Relaxed structures from a DFT study of SiMe3(NMe2) adsorbed on hydroxylated α-Al2O3(0001), with 15.3 bridging OH per nm²

They can include metastable forms and reference structures, such as a clean host or a free molecule. Learned potentials proposed many of the starting structures, and made any amorphous part.

A slab (Al49C5H36NO84Si), relaxed in r2SCAN+rVV10 with the first 35 atoms held:
176
Lattice="12.5758 0 0 -6.2879 10.891 0 0 0 28" pbc="T T F"
Al 0.001 0 5
Al 8.085 1.556 5
Al 3.594 3.112 5
Al -0.897 4.668 5
Al 7.187 6.224 5
Al 2.696 7.78 5
Al -1.796 9.335 5
O 11.002 0.59 5.137
O 1.299 1.069 5.137
O 3.871 1.453 5.137
O 6.511 2.146 5.137
O 9.383 2.625 5.137
O -0.621 3.009 5.137
O 2.019 3.702 5.137
O 4.892 4.181 5.137
O 7.464 4.565 5.137
O -2.472 5.258 5.137
O 0.401 5.737 5.137
O 2.972 6.121 5.137
O 5.612 6.814 5.137
O -4.091 7.293 5.137
O -1.519 7.677 5.137
O 1.121 8.369 5.137
O 3.994 8.848 5.137
O 6.565 9.233 5.137
O -3.37 9.925 5.137
O -0.498 10.404 5.137
O 2.074 10.789 5.137
Al 5.391 1.038 6.002
Al 0.899 2.594 6.002
Al 8.984 4.149 6.002
Al 4.492 5.705 6.002
Al 0.001 7.261 6.002
Al -4.49 8.817 6.002
Al 3.594 10.373 6.002
Al 2.696 0.519 6.28
Al 10.78 2.075 6.28
Al 6.289 3.631 6.281
Al 1.797 5.187 6.281
Al -2.694 6.742 6.281
Al 5.39 8.298 6.281
Al 0.899 9.854 6.281
O 4.276 0.065 7.281
O 6.789 0.559 7.278
O 9.598 0.933 7.279
O -0.216 1.621 7.279
O 2.298 2.115 7.277
O 5.107 2.489 7.278
O 7.868 3.178 7.28
O 10.381 3.672 7.277
O 0.615 4.045 7.278
O 3.377 4.733 7.28
O 5.891 5.228 7.278
O 8.699 5.601 7.28
O -1.115 6.289 7.282
O 1.398 6.782 7.279
O 4.208 7.157 7.279
O 6.97 7.845 7.281
O -3.092 8.339 7.279
O -0.283 8.712 7.279
O 2.479 9.4 7.281
O 4.992 9.894 7.278
O -4.774 10.268 7.279
Al 0.001 -0.001 8.15
Al 8.086 1.555 8.15
Al 3.594 3.111 8.148
Al -0.898 4.666 8.153
Al 7.187 6.223 8.151
Al 2.696 7.777 8.153
Al -1.794 9.334 8.151
Al 5.388 1.038 8.611
Al 0.897 2.596 8.61
Al 8.981 4.152 8.611
Al 4.488 5.707 8.612
Al -0.002 7.259 8.613
Al -4.493 8.818 8.612
Al 3.59 10.372 8.611
O 8.36 0.12 9.464
O 11.185 0.477 9.467
O 1.113 0.966 9.466
O 3.87 1.676 9.462
O 6.695 2.033 9.468
O 9.194 2.52 9.463
O -0.627 3.23 9.455
O 2.206 3.589 9.466
O 4.709 4.075 9.463
O 7.463 4.79 9.465
O -2.289 5.145 9.471
O 0.211 5.629 9.467
O 2.97 6.344 9.464
O 5.796 6.702 9.469
O 8.299 7.189 9.468
O -1.52 7.9 9.466
O 1.304 8.258 9.468
O 3.808 8.745 9.468
O 6.564 9.458 9.465
O -3.186 9.814 9.47
O -0.684 10.3 9.467
Al 2.697 0.52 10.387
Al 10.776 2.075 10.376
Al 6.291 3.63 10.387
Al 1.791 5.181 10.399
Al -2.693 6.739 10.387
Al 5.391 8.3 10.388
Al 0.9 9.851 10.386
Al 12.556 0.024 10.72
Al 8.062 1.576 10.721
Al 3.576 3.134 10.714
Al -0.912 4.684 10.728
Al 7.164 6.245 10.722
Al 2.673 7.797 10.724
Al -1.819 9.356 10.722
O 6.941 0.442 11.614
H 4.824 0.602 11.648
O 9.605 1.099 11.566
O -0.419 1.556 11.617
O 2.457 2.005 11.614
H 0.32 2.189 11.602
O 5.116 2.656 11.565
O 7.664 3.097 11.629
O -2.051 3.553 11.601
O 0.624 4.213 11.566
O 3.182 4.662 11.616
O 6.039 5.112 11.61
H 3.932 5.281 11.628
O 8.704 5.77 11.574
O -1.321 6.209 11.634
O 1.542 6.67 11.598
H -0.561 6.816 11.647
O 4.216 7.325 11.57
O 6.765 7.767 11.63
O -2.942 8.223 11.613
H 7.519 8.381 11.649
O -0.279 8.881 11.574
O 2.273 9.32 11.63
O 5.146 9.784 11.615
H 3.027 9.934 11.649
O -4.768 10.442 11.57
O -2.217 10.878 11.631
H 8.418 3.711 11.65
H 7.35 0.154 12.433
H 2.866 1.705 12.43
H -1.654 3.266 12.426
H 6.429 4.824 12.439
H 1.894 6.361 12.435
H -2.534 7.935 12.434
H 5.552 9.495 12.436
H 9.768 1.372 12.469
H 5.281 2.902 12.475
H 0.788 4.308 12.519
H 8.855 6.055 12.475
H 4.379 7.589 12.475
H -0.118 9.168 12.473
H -4.602 10.698 12.477
H 0.786 1.506 13.693
H 3.499 3.815 13.674
H -1.26 4.85 13.975
H 0.521 6.439 14.107
H -0.998 3.169 14.495
N 0.71 4.394 14.545
H 2.143 5.931 14.62
C 1.132 1.494 14.729
C 3.493 3.497 14.72
C -0.731 4.211 14.692
H 1.939 0.76 14.823
H 4.096 2.591 14.826
C 1.073 5.785 14.79
Si 1.741 3.174 15.278
H 3.973 4.277 15.317
H 0.305 1.141 15.351
H -1.091 4.465 15.701
H 0.845 6.11 15.818
C 1.656 3.267 17.15
H 0.639 3.109 17.517
H 1.999 4.236 17.522
H 2.289 2.501 17.605

A slab (Al49C5H36NO84Si), relaxed in r2SCAN+rVV10 with the first 35 atoms held:
176
Lattice="12.5758 0 0 -6.2879 10.891 0 0 0 28" pbc="T T F"
Al 0.001 0 5
Al 8.085 1.556 5
Al 3.594 3.112 5
Al -0.897 4.668 5
Al 7.187 6.224 5
Al 2.696 7.78 5
Al -1.796 9.335 5
O 11.002 0.59 5.137
O 1.299 1.069 5.137
O 3.871 1.453 5.137
O 6.511 2.146 5.137
O 9.383 2.625 5.137
O -0.621 3.009 5.137
O 2.019 3.702 5.137
O 4.892 4.181 5.137
O 7.464 4.565 5.137
O -2.472 5.258 5.137
O 0.401 5.737 5.137
O 2.972 6.121 5.137
O 5.612 6.814 5.137
O -4.091 7.293 5.137
O -1.519 7.677 5.137
O 1.121 8.369 5.137
O 3.994 8.848 5.137
O 6.565 9.233 5.137
O -3.37 9.925 5.137
O -0.498 10.404 5.137
O 2.074 10.789 5.137
Al 5.391 1.038 6.002
Al 0.899 2.594 6.002
Al 8.984 4.149 6.002
Al 4.492 5.705 6.002
Al 0.001 7.261 6.002
Al -4.49 8.817 6.002
Al 3.594 10.373 6.002
Al 2.696 0.519 6.28
Al 10.78 2.075 6.28
Al 6.289 3.631 6.281
Al 1.797 5.187 6.281
Al -2.694 6.742 6.28
Al 5.39 8.298 6.281
Al 0.899 9.854 6.28
O 4.275 0.066 7.28
O 6.789 0.559 7.278
O 9.598 0.933 7.279
O -0.216 1.621 7.28
O 2.298 2.115 7.278
O 5.107 2.489 7.278
O 7.869 3.177 7.281
O 10.382 3.671 7.277
O 0.615 4.044 7.278
O 3.376 4.733 7.281
O 5.891 5.227 7.278
O 8.699 5.601 7.279
O -1.115 6.289 7.28
O 1.399 6.783 7.278
O 4.208 7.156 7.28
O 6.97 7.845 7.281
O -3.092 8.339 7.278
O -0.283 8.712 7.279
O 2.479 9.4 7.282
O 4.992 9.894 7.279
O -4.774 10.268 7.279
Al -1.794 9.334 8.149
Al 8.087 1.555 8.15
Al 3.595 3.111 8.15
Al -0.896 4.667 8.15
Al 7.187 6.222 8.15
Al 2.696 7.777 8.154
Al -6.287 10.89 8.151
Al 5.389 1.039 8.61
Al 0.897 2.595 8.611
Al 8.981 4.15 8.611
Al 4.486 5.707 8.613
Al -0.001 7.261 8.611
Al -4.494 8.818 8.611
Al 3.591 10.372 8.612
O 8.361 0.121 9.464
O 11.186 0.478 9.468
O 1.113 0.966 9.467
O 3.87 1.677 9.462
O 6.696 2.034 9.468
O 9.197 2.521 9.465
O -0.623 3.231 9.46
O 2.202 3.587 9.473
O 4.708 4.075 9.463
O 7.463 4.789 9.464
O -2.29 5.144 9.469
O 0.214 5.631 9.46
O 2.968 6.344 9.466
O 5.796 6.702 9.469
O 8.299 7.189 9.466
O -1.521 7.901 9.463
O 1.303 8.257 9.471
O 3.808 8.744 9.468
O 6.565 9.457 9.465
O -3.187 9.813 9.468
O -0.684 10.301 9.464
Al 2.697 0.519 10.382
Al 10.78 2.074 10.382
Al 6.292 3.63 10.384
Al 1.791 5.181 10.401
Al -2.693 6.739 10.385
Al 5.392 8.299 10.388
Al 0.9 9.853 10.387
Al 12.556 0.024 10.723
Al 8.064 1.577 10.722
Al 3.575 3.133 10.719
Al -0.91 4.684 10.718
Al 7.164 6.244 10.72
Al 2.674 7.797 10.727
Al -1.82 9.355 10.719
O 6.941 0.444 11.613
H 4.83 0.598 11.642
O 9.605 1.101 11.569
O -0.422 1.546 11.627
O 2.464 1.996 11.623
O 5.117 2.654 11.565
O 7.663 3.098 11.629
O -2.04 3.554 11.611
O 0.618 4.231 11.584
O 3.184 4.659 11.616
O 6.042 5.11 11.611
H 3.934 5.277 11.63
O 8.704 5.771 11.575
O -1.318 6.214 11.614
O 1.545 6.67 11.609
H -0.561 6.824 11.627
O 4.218 7.324 11.569
O 6.766 7.766 11.63
O -2.94 8.222 11.615
O -0.28 8.889 11.572
O 2.273 9.321 11.63
O 5.145 9.781 11.612
O -4.766 10.438 11.569
O -2.215 10.878 11.627
H 0.322 2.173 11.651
H 8.416 3.713 11.657
H 7.519 8.38 11.651
H 3.026 9.936 11.65
H 7.347 0.154 12.434
H 2.909 1.678 12.413
H -1.621 3.255 12.421
H 6.447 4.821 12.433
H 1.898 6.355 12.445
H -2.528 7.933 12.433
H 5.544 9.492 12.436
H 9.767 1.373 12.472
H 5.293 2.911 12.47
H 0.715 4.517 12.509
H 8.84 6.062 12.477
H 4.383 7.579 12.476
H -0.14 9.194 12.469
H -4.601 10.708 12.472
H -2.092 5.143 13.661
H 0.216 7.471 13.67
H 1.298 2.697 13.866
H 2.911 4.532 13.996
H -0.355 2.942 14.417
N 0.876 4.652 14.51
C 0.685 3.209 14.615
H 2.419 6.077 14.694
C 0.024 7.441 14.744
C 2.276 4.995 14.757
C -2.021 5.151 14.751
H -0.845 8.072 14.957
H -2.304 4.169 15.136
H -2.755 5.867 15.136
Si -0.315 5.684 15.285
H 0.879 7.884 15.259
H 0.956 2.819 15.61
H 2.618 4.669 15.752
C -0.181 5.567 17.153
H -0.372 4.55 17.505
H 0.811 5.861 17.505
H -0.908 6.223 17.64

A slab (Al49C5H36NO84Si), relaxed in r2SCAN+rVV10 with the first 35 atoms held:
176
Lattice="12.5758 0 0 -6.2879 10.891 0 0 0 28" pbc="T T F"
Al 0.001 0 5
Al 8.085 1.556 5
Al 3.594 3.112 5
Al -0.897 4.668 5
Al 7.187 6.224 5
Al 2.696 7.78 5
Al -1.796 9.335 5
O 11.002 0.59 5.137
O 1.299 1.069 5.137
O 3.871 1.453 5.137
O 6.511 2.146 5.137
O 9.383 2.625 5.137
O -0.621 3.009 5.137
O 2.019 3.702 5.137
O 4.892 4.181 5.137
O 7.464 4.565 5.137
O -2.472 5.258 5.137
O 0.401 5.737 5.137
O 2.972 6.121 5.137
O 5.612 6.814 5.137
O -4.091 7.293 5.137
O -1.519 7.677 5.137
O 1.121 8.369 5.137
O 3.994 8.848 5.137
O 6.565 9.233 5.137
O -3.37 9.925 5.137
O -0.498 10.404 5.137
O 2.074 10.789 5.137
Al 5.391 1.038 6.002
Al 0.899 2.594 6.002
Al 8.984 4.149 6.002
Al 4.492 5.705 6.002
Al 0.001 7.261 6.002
Al -4.49 8.817 6.002
Al 3.594 10.373 6.002
Al 2.696 0.519 6.28
Al 10.78 2.075 6.281
Al 6.289 3.631 6.281
Al 1.797 5.187 6.281
Al -2.694 6.743 6.281
Al 5.39 8.298 6.282
Al 0.899 9.854 6.281
O 4.275 0.066 7.28
O 6.789 0.56 7.278
O 9.598 0.932 7.279
O -0.216 1.621 7.281
O 2.297 2.115 7.278
O 5.107 2.489 7.278
O 7.868 3.177 7.281
O 10.382 3.671 7.278
O 0.615 4.044 7.277
O 3.376 4.733 7.281
O 5.891 5.227 7.278
O 8.699 5.601 7.279
O -1.116 6.289 7.279
O 1.399 6.783 7.279
O 4.207 7.156 7.28
O 6.97 7.845 7.281
O -3.092 8.338 7.278
O -0.283 8.713 7.278
O 2.479 9.4 7.281
O 4.992 9.894 7.279
O -4.775 10.268 7.279
Al 3.594 3.11 8.149
Al -1.794 9.335 8.149
Al 8.087 1.554 8.151
Al -0.896 4.667 8.15
Al 7.187 6.222 8.151
Al 2.695 7.778 8.155
Al -6.287 10.889 8.152
Al 5.388 1.039 8.61
Al 0.896 2.594 8.611
Al 8.981 4.15 8.611
Al 4.487 5.707 8.612
Al -0.002 7.261 8.611
Al -4.495 8.818 8.611
Al 3.591 10.372 8.613
O 8.36 0.12 9.465
O 11.186 0.477 9.47
O 1.111 0.964 9.466
O 3.869 1.677 9.461
O 6.695 2.034 9.468
O 9.196 2.519 9.465
O -0.621 3.23 9.465
O 2.201 3.587 9.468
O 4.708 4.075 9.463
O 7.463 4.789 9.465
O -2.29 5.144 9.469
O 0.21 5.627 9.457
O 2.967 6.344 9.465
O 5.795 6.701 9.47
O 8.299 7.189 9.467
O -1.519 7.901 9.465
O 1.302 8.259 9.469
O 3.805 8.743 9.47
O 6.563 9.456 9.465
O -3.187 9.814 9.467
O -0.685 10.302 9.464
Al 2.695 0.519 10.382
Al 10.78 2.073 10.386
Al 6.291 3.63 10.385
Al 1.791 5.182 10.392
Al -2.693 6.74 10.385
Al 5.389 8.297 10.388
Al 0.9 9.852 10.387
Al 12.554 0.022 10.725
Al 8.064 1.577 10.722
Al 3.573 3.133 10.717
Al -0.913 4.682 10.721
Al 7.164 6.244 10.722
Al 2.668 7.791 10.732
Al -1.821 9.357 10.717
O 6.944 0.444 11.616
H 4.82 0.605 11.644
O 9.604 1.099 11.569
O -0.422 1.544 11.633
O 2.451 1.998 11.61
O 5.114 2.653 11.566
O 7.663 3.098 11.629
O -2.047 3.553 11.603
O 0.619 4.227 11.591
O 3.178 4.656 11.613
O 6.043 5.109 11.614
H 3.922 5.282 11.625
O 8.705 5.771 11.576
O -1.316 6.212 11.62
O 1.522 6.668 11.584
H -0.553 6.816 11.622
O 4.215 7.321 11.569
O 6.764 7.765 11.63
O -2.939 8.223 11.614
H 7.516 8.381 11.649
O -0.284 8.898 11.581
O 2.272 9.317 11.635
O 5.143 9.779 11.613
O -4.767 10.435 11.567
O -2.22 10.879 11.626
H 0.326 2.166 11.66
H 8.418 3.711 11.653
H 3.028 9.928 11.652
H 7.361 0.155 12.432
H 2.858 1.693 12.423
H -1.653 3.265 12.43
H 6.455 4.816 12.431
H -2.521 7.94 12.432
H 5.543 9.488 12.436
H 9.77 1.368 12.473
H 5.289 2.911 12.471
H 0.79 4.561 12.481
H 8.849 6.068 12.475
H 1.755 6.366 12.467
H 4.371 7.579 12.476
H -0.16 9.248 12.463
H -4.598 10.694 12.472
H -1.603 4.971 13.723
H -0.118 7.625 13.762
H 2.677 3.585 13.852
H 3.491 5.779 13.92
H 1.069 3.168 14.441
N 1.545 5.226 14.472
H 2.474 7.123 14.471
C 1.927 3.821 14.611
C 2.725 6.074 14.645
H -1.159 3.637 14.817
C -1.347 4.712 14.754
C -0.208 7.528 14.847
H -1.222 7.825 15.132
Si 0.097 5.748 15.317
H 0.485 8.227 15.32
H -2.218 4.922 15.381
H 2.345 3.597 15.605
H 3.162 5.988 15.652
C 0.313 5.587 17.172
H 0.462 4.546 17.47
H 1.171 6.161 17.53
H -0.57 5.955 17.702

A slab (Al49C5H36NO84Si), relaxed in r2SCAN+rVV10 with the first 35 atoms held:
176
Lattice="12.5758 0 0 -6.2879 10.891 0 0 0 28" pbc="T T F"
Al 0.001 0 5
Al 8.085 1.556 5
Al 3.594 3.112 5
Al -0.897 4.668 5
Al 7.187 6.224 5
Al 2.696 7.78 5
Al -1.796 9.335 5
O 11.002 0.59 5.137
O 1.299 1.069 5.137
O 3.871 1.453 5.137
O 6.511 2.146 5.137
O 9.383 2.625 5.137
O -0.621 3.009 5.137
O 2.019 3.702 5.137
O 4.892 4.181 5.137
O 7.464 4.565 5.137
O -2.472 5.258 5.137
O 0.401 5.737 5.137
O 2.972 6.121 5.137
O 5.612 6.814 5.137
O -4.091 7.293 5.137
O -1.519 7.677 5.137
O 1.121 8.369 5.137
O 3.994 8.848 5.137
O 6.565 9.233 5.137
O -3.37 9.925 5.137
O -0.498 10.404 5.137
O 2.074 10.789 5.137
Al 5.391 1.038 6.002
Al 0.899 2.594 6.002
Al 8.984 4.149 6.002
Al 4.492 5.705 6.002
Al 0.001 7.261 6.002
Al -4.49 8.817 6.002
Al 3.594 10.373 6.002
Al 2.695 0.519 6.281
Al 10.78 2.075 6.28
Al 6.288 3.631 6.281
Al 1.798 5.187 6.281
Al -2.694 6.742 6.28
Al 5.391 8.299 6.281
Al 0.899 9.854 6.281
O 4.275 0.065 7.281
O 6.788 0.559 7.278
O 9.597 0.933 7.279
O -0.217 1.622 7.28
O 2.297 2.116 7.278
O 5.106 2.489 7.28
O 7.868 3.177 7.281
O 10.382 3.671 7.278
O 0.615 4.045 7.278
O 3.377 4.733 7.281
O 5.891 5.227 7.279
O 8.699 5.6 7.279
O -1.114 6.289 7.28
O 1.4 6.783 7.279
O 4.208 7.157 7.28
O 6.97 7.845 7.281
O -3.092 8.338 7.278
O -0.283 8.712 7.278
O 2.479 9.4 7.281
O 4.993 9.894 7.279
O -4.775 10.267 7.278
Al -0.896 4.666 8.149
Al 0.002 0 8.151
Al 8.085 1.554 8.151
Al 3.594 3.111 8.154
Al 7.188 6.222 8.152
Al 2.697 7.778 8.151
Al -1.795 9.334 8.15
Al 5.385 1.039 8.612
Al 0.898 2.594 8.611
Al 8.979 4.15 8.611
Al 4.49 5.705 8.613
Al -0.001 7.262 8.61
Al -4.494 8.818 8.611
Al 3.591 10.373 8.612
O 8.36 0.121 9.465
O 11.184 0.476 9.469
O 1.109 0.961 9.459
O 3.866 1.676 9.464
O 6.694 2.034 9.468
O 9.197 2.52 9.466
O -0.622 3.233 9.464
O 2.203 3.593 9.467
O 4.705 4.077 9.468
O 7.462 4.789 9.464
O -2.289 5.145 9.466
O 0.214 5.633 9.466
O 2.971 6.344 9.466
O 5.796 6.702 9.471
O 8.298 7.187 9.465
O -1.52 7.899 9.46
O 1.305 8.257 9.47
O 3.807 8.744 9.467
O 6.566 9.454 9.467
O -3.19 9.81 9.472
O -0.683 10.299 9.464
Al 2.69 0.515 10.397
Al 10.78 2.072 10.383
Al 6.289 3.631 10.387
Al 1.799 5.184 10.386
Al -2.694 6.74 10.38
Al 5.391 8.298 10.387
Al 0.899 9.853 10.388
Al 12.56 0.016 10.721
Al 8.062 1.577 10.721
Al 3.572 3.127 10.729
Al -0.921 4.689 10.719
Al 7.165 6.246 10.725
Al 2.673 7.8 10.723
Al -1.819 9.354 10.719
O 6.938 0.444 11.613
H 4.823 0.607 11.616
O 9.603 1.102 11.573
O -0.42 1.548 11.619
O 2.429 2.006 11.583
H 0.34 2.157 11.613
O 5.118 2.657 11.563
O 7.664 3.098 11.629
O -2.046 3.556 11.608
H 8.416 3.714 11.649
O 0.618 4.217 11.574
O 3.17 4.65 11.635
O 6.041 5.112 11.613
O 8.707 5.768 11.568
O -1.32 6.209 11.627
O 1.551 6.665 11.613
H -0.566 6.824 11.647
O 4.214 7.324 11.571
O 6.766 7.768 11.634
O -2.935 8.215 11.61
O -0.278 8.878 11.569
O 2.272 9.321 11.631
O 5.145 9.778 11.614
O -4.772 10.46 11.599
O -2.214 10.878 11.618
H 3.926 5.262 11.655
H 7.515 8.387 11.664
H 3.025 9.936 11.654
H 7.338 0.157 12.437
H -1.646 3.274 12.434
H 6.436 4.821 12.437
H 1.96 6.379 12.433
H -2.515 7.899 12.414
H 5.567 9.48 12.424
H 9.752 1.39 12.473
H 2.659 1.725 12.474
H 5.279 2.898 12.475
H 0.773 4.513 12.47
H 8.872 6.036 12.472
H 4.379 7.597 12.473
H -0.118 9.142 12.474
H -4.645 10.837 12.481
H 4.736 1.206 13.738
H -2.998 9.397 13.768
H 12.24 0.286 13.912
H 0.431 2.485 13.859
H 2.048 2.924 14.414
N 1.601 0.86 14.47
H -5.59 9.844 14.461
C 1.202 2.26 14.602
C -5.857 10.888 14.638
C 4.477 1.438 14.774
H 4.271 2.508 14.859
C -2.901 9.483 14.853
H -1.882 9.2 15.131
Si 3.054 0.364 15.325
H -3.582 8.774 15.327
H 5.354 1.228 15.392
H -0.01 0.074 15.645
H 0.794 2.489 15.6
C 2.825 0.532 17.178
H 2.645 1.57 17.469
H -4.305 10.826 17.537
H 3.717 0.193 17.713

A slab (Al49C5H36NO84Si), relaxed in r2SCAN+rVV10 with the first 35 atoms held:
176
Lattice="12.5758 0 0 -6.2879 10.891 0 0 0 28" pbc="T T F"
Al 0.001 0 5
Al 8.085 1.556 5
Al 3.594 3.112 5
Al -0.897 4.668 5
Al 7.187 6.224 5
Al 2.696 7.78 5
Al -1.796 9.335 5
O 11.002 0.59 5.137
O 1.299 1.069 5.137
O 3.871 1.453 5.137
O 6.511 2.146 5.137
O 9.383 2.625 5.137
O -0.621 3.009 5.137
O 2.019 3.702 5.137
O 4.892 4.181 5.137
O 7.464 4.565 5.137
O -2.472 5.258 5.137
O 0.401 5.737 5.137
O 2.972 6.121 5.137
O 5.612 6.814 5.137
O -4.091 7.293 5.137
O -1.519 7.677 5.137
O 1.121 8.369 5.137
O 3.994 8.848 5.137
O 6.565 9.233 5.137
O -3.37 9.925 5.137
O -0.498 10.404 5.137
O 2.074 10.789 5.137
Al 5.391 1.038 6.002
Al 0.899 2.594 6.002
Al 8.984 4.149 6.002
Al 4.492 5.705 6.002
Al 0.001 7.261 6.002
Al -4.49 8.817 6.002
Al 3.594 10.373 6.002
Al 2.696 0.519 6.28
Al 10.78 2.075 6.281
Al 6.289 3.631 6.281
Al 1.797 5.187 6.281
Al -2.694 6.742 6.281
Al 5.39 8.299 6.282
Al 0.899 9.854 6.281
O 4.276 0.066 7.28
O 6.79 0.56 7.279
O 9.598 0.933 7.28
O -0.216 1.621 7.281
O 2.297 2.115 7.278
O 5.107 2.489 7.278
O 7.869 3.177 7.282
O 10.383 3.671 7.279
O 0.614 4.044 7.278
O 3.376 4.733 7.281
O 5.89 5.227 7.278
O 8.699 5.601 7.279
O -1.116 6.29 7.279
O 1.399 6.783 7.278
O 4.208 7.157 7.28
O 6.97 7.845 7.281
O -3.092 8.338 7.278
O -0.283 8.713 7.278
O 2.479 9.401 7.281
O 4.992 9.895 7.279
O -4.775 10.268 7.279
Al 3.595 3.11 8.15
Al -1.794 9.334 8.149
Al 8.087 1.555 8.151
Al -0.896 4.668 8.151
Al 7.187 6.222 8.151
Al 2.696 7.779 8.154
Al -6.286 10.89 8.152
Al 5.389 1.039 8.61
Al 0.896 2.594 8.611
Al 8.981 4.15 8.612
Al 4.487 5.707 8.612
Al 0 7.262 8.611
Al -4.495 8.818 8.611
Al 3.592 10.373 8.613
O 8.361 0.121 9.466
O 11.186 0.479 9.471
O 1.111 0.964 9.465
O 3.87 1.676 9.46
O 6.695 2.034 9.47
O 9.197 2.521 9.467
O -0.62 3.232 9.468
O 2.199 3.587 9.471
O 4.707 4.075 9.464
O 7.462 4.789 9.466
O -2.29 5.144 9.47
O 0.211 5.629 9.458
O 2.968 6.344 9.464
O 5.796 6.701 9.468
O 8.299 7.188 9.466
O -1.519 7.901 9.464
O 1.305 8.261 9.466
O 3.806 8.745 9.468
O 6.564 9.457 9.464
O -3.187 9.813 9.466
O -0.684 10.301 9.465
Al 2.695 0.517 10.38
Al 10.781 2.075 10.388
Al 6.289 3.63 10.387
Al 1.792 5.183 10.395
Al -2.694 6.741 10.383
Al 5.39 8.298 10.387
Al 0.901 9.852 10.385
Al 12.555 0.022 10.725
Al 8.064 1.577 10.723
Al 3.572 3.131 10.718
Al -0.914 4.685 10.721
Al 7.164 6.245 10.721
Al 2.673 7.794 10.729
Al -1.819 9.357 10.718
O 6.942 0.443 11.614
H 4.823 0.602 11.646
O 9.604 1.102 11.572
O -0.42 1.544 11.633
O 2.454 1.992 11.609
O 5.112 2.655 11.568
O 7.662 3.098 11.63
O -2.04 3.556 11.616
O 0.618 4.235 11.598
O 3.175 4.654 11.617
O 6.04 5.112 11.613
H 3.922 5.277 11.617
O 8.706 5.77 11.573
O -1.316 6.217 11.62
O 1.529 6.672 11.58
H -0.556 6.826 11.614
O 4.219 7.324 11.563
O 6.765 7.766 11.629
O -2.944 8.224 11.608
H 7.518 8.382 11.649
O -0.281 8.887 11.575
O 2.272 9.318 11.635
O 5.142 9.78 11.612
O -4.767 10.435 11.568
O -2.218 10.878 11.627
H 0.33 2.163 11.664
H 8.415 3.713 11.654
H 3.028 9.929 11.655
H 7.353 0.156 12.433
H 2.872 1.677 12.414
H -1.619 3.262 12.428
H 6.441 4.824 12.437
H -2.542 7.941 12.433
H 5.538 9.488 12.437
H 9.769 1.375 12.474
H 5.272 2.919 12.474
H 0.753 4.611 12.478
H 8.853 6.059 12.473
H 1.746 6.393 12.475
H 4.381 7.565 12.475
H -0.128 9.194 12.468
H -4.601 10.702 12.471
H 3.903 5.849 13.743
H 2.357 3.181 13.756
H -1.187 5.089 13.903
H -0.338 7.269 13.864
H 1.299 7.642 14.402
H -0.212 3.73 14.494
N 0.766 5.599 14.472
C -0.44 4.788 14.645
C 0.429 7.014 14.601
C 2.461 3.259 14.841
C 3.663 6.063 14.787
H 3.504 7.138 14.903
H 3.469 2.936 15.114
H 1.755 2.575 15.315
Si 2.198 5.04 15.324
H 4.535 5.8 15.392
H -0.886 4.903 15.645
H 0.039 7.264 15.601
C 1.971 5.198 17.179
H 1.096 4.644 17.526
H 1.847 6.241 17.482
H 2.84 4.805 17.713

The free adsorbate (C5H15NSi), relaxed in r2SCAN+rVV10:
22
C5H15NSi
Si 0.415 -0.482 0.093
C 0.429 -0.497 1.97
H -0.57 -0.686 2.372
H 1.093 -1.272 2.361
H 0.77 0.46 2.371
C -0.176 -2.146 -0.518
H 0.555 -2.915 -0.258
H -0.297 -2.153 -1.603
H -1.126 -2.444 -0.07
C 2.153 -0.159 -0.514
H 2.181 -0.05 -1.6
H 2.8 -0.997 -0.245
H 2.592 0.738 -0.073
C -0.257 2.139 -0.443
N -0.63 0.742 -0.552
C -2.069 0.571 -0.507
H 0.824 2.256 -0.517
H -0.586 2.595 0.505
H -0.71 2.718 -1.256
H -2.336 -0.478 -0.636
H -2.543 1.136 -1.318
H -2.512 0.923 0.438
